Relaxed structures: Zn0.6875Cd0.3125Te/Hg0.375Cd0.625Se on ZnTe(001)

Each layer is strained to the substrate's lattice, and an alloy is one quasirandom cell.

Bulk Zn0.6875Cd0.3125Te, strained in its (001) plane (5 Cd, 16 Te and 11 Zn atoms), relaxed in r2SCAN+rVV10:
32
Lattice="8.6083 0 0 0 8.6083 0 0 0 12.777" pbc="T T T"
Zn 0.024 0.026 0.887
Cd 4.298 0.028 0.883
Zn 0.018 4.277 0.894
Zn 4.283 4.273 0.89
Te 6.456 4.288 2.426
Te 2.053 0 2.518
Te 6.569 0.007 2.495
Te 2.151 4.299 2.454
Zn 2.113 2.158 3.993
Zn 6.498 2.158 3.989
Zn 2.115 6.446 3.998
Zn 6.502 6.445 3.994
Te 4.303 2.066 5.44
Te 4.298 6.552 5.463
Te 0.004 2.163 5.559
Te 0.017 6.44 5.587
Zn 0.025 0.017 7.098
Zn 4.276 0.023 7.091
Zn 0.026 4.283 7.099
Cd 4.27 4.297 7.098
Te 6.452 0.001 8.575
Te 2.151 0.1 8.681
Te 6.56 4.305 8.662
Te 2.04 4.211 8.766
Zn 2.099 2.144 10.382
Cd 6.488 2.131 10.389
Cd 2.11 6.479 10.375
Cd 6.503 6.478 10.382
Te 4.198 2.247 11.976
Te 0.087 2.139 12.102
Te 4.307 6.355 12.081
Te 0.004 6.466 12.205

A superlattice of the two layers (21 Cd, 9 Hg, 24 Se, 24 Te and 18 Zn atoms), relaxed in r2SCAN:
96
Lattice="8.6083 0 0 0 8.6083 0 0 0 37.7514" pbc="T T T"
Cd 4.316 8.605 0.814
Zn 8.602 8.606 0.808
Zn 4.315 4.327 0.86
Zn 8.602 4.329 0.862
Te 2.046 0.002 2.428
Te 2.151 4.313 2.391
Te 6.461 4.323 2.418
Te 6.566 8.6 2.456
Zn 2.108 2.16 3.923
Zn 6.498 2.159 3.934
Zn 2.11 6.458 3.931
Zn 6.503 6.457 3.99
Te 4.297 2.072 5.387
Te 4.282 6.554 5.427
Te 0.006 2.164 5.51
Te 0.03 6.45 5.554
Zn 4.273 0.029 7.043
Zn 0.026 0.024 7.066
Zn 0.026 4.284 7.063
Cd 4.266 4.296 7.07
Te 6.449 0.003 8.538
Te 2.152 0.108 8.647
Te 6.562 4.307 8.635
Te 2.034 4.217 8.743
Zn 2.098 2.146 10.357
Cd 6.499 2.126 10.364
Cd 2.104 6.493 10.35
Cd 6.516 6.487 10.36
Te 4.201 2.24 11.943
Te 0.093 2.119 12.094
Te 4.308 6.356 12.053
Te 0.008 6.478 12.206
Cd 4.292 0.028 13.637
Zn 0.023 4.27 13.648
Zn 4.281 4.267 13.633
Zn 0.027 0.024 13.706
Te 2.159 4.276 15.207
Te 6.45 4.257 15.161
Te 6.542 0.007 15.288
Te 2.078 8.596 15.328
Zn 6.461 6.401 16.726
Zn 2.148 2.161 16.795
Zn 6.462 2.166 16.787
Zn 2.148 6.402 16.782
Te 4.308 2.147 18.293
Te 8.606 2.199 18.31
Te 4.318 6.444 18.259
Te 8.595 6.377 18.276
Hg 8.603 8.581 19.994
Cd 4.309 4.308 20.074
Cd 4.308 8.591 20.066
Cd 8.606 4.301 20.155
Se 2.172 4.326 21.646
Se 2.15 8.583 21.611
Se 6.457 8.584 21.622
Se 6.438 4.324 21.655
Hg 2.158 2.133 23.183
Hg 6.45 2.134 23.194
Cd 2.156 6.469 23.213
Cd 6.452 6.469 23.219
Se 0.003 2.151 24.759
Se 4.301 2.161 24.776
Se 4.302 6.444 24.762
Se 0.002 6.456 24.751
Hg 0.001 4.305 26.34
Cd 4.304 4.31 26.331
Hg 0.001 8.607 26.334
Hg 4.304 8.605 26.331
Se 2.154 0.001 27.912
Se 6.455 0.001 27.911
Se 2.171 4.305 27.905
Se 6.439 4.305 27.904
Cd 2.163 2.153 29.453
Cd 6.447 2.153 29.453
Cd 2.164 6.458 29.452
Cd 6.446 6.458 29.452
Se 0.001 2.146 30.984
Se 4.305 2.148 31.02
Se 0.001 6.458 30.979
Se 4.305 6.469 31.018
Cd 0.004 4.301 32.513
Cd 4.303 0.007 32.582
Cd 4.303 4.307 32.56
Hg 0.003 8.605 32.578
Se 2.132 4.326 34.077
Se 6.479 4.328 34.069
Se 2.163 8.605 34.158
Se 6.447 8.604 34.151
Hg 2.118 2.193 35.683
Hg 6.492 2.194 35.669
Cd 2.122 6.431 35.681
Cd 6.488 6.431 35.673
Se 4.311 2.29 37.219
Se 4.309 6.336 37.18
Se 8.603 2.173 37.316
Se 8.605 6.455 37.278
